Relaxed crystal structures

CoAl2 (Fd-3m), relaxed in r2SCAN:
{"group": "Fd-3m", "origin": 2, "cell": {"a": 10.777}, "sites": [["Co", "32e", 0.2185, 0.2185, 0.2185], ["Al", "16c", 0, 0, 0], ["Al", "48f", 0.4257, 0.125, 0.125]]}

Co5Al3 (Cmmm), relaxed in PBEsol:
{"group": "Cmmm", "cell": {"a": 5.682, "b": 7.902, "c": 3.949}, "sites": [["Co", "2a", 0, 0, 0], ["Co", "4e", 0.25, 0.25, 0], ["Co", "4h", 0.2493, 0, 0.5], ["Al", "2b", 0.5, 0, 0], ["Al", "4j", 0, 0.2454, 0.5]]}

CoAl4 (Cmmm), relaxed in r2SCAN:
{"group": "Cmmm", "cell": {"a": 4.012, "b": 8.909, "c": 4.178}, "sites": [["Co", "2a", 0, 0, 0], ["Al", "4i", 0, 0.3522, 0], ["Al", "4j", 0, 0.1422, 0.5]]}

CoAl4 (Imma), relaxed in r2SCAN:
{"group": "Imma", "cell": {"a": 4.126, "b": 7.948, "c": 9.279}, "sites": [["Co", "4e", 0, 0.25, 0.0463], ["Al", "4e", 0, 0.25, 0.3274], ["Al", "4e", 0, 0.25, 0.6048], ["Al", "8h", 0, 0.0324, 0.8588]]}
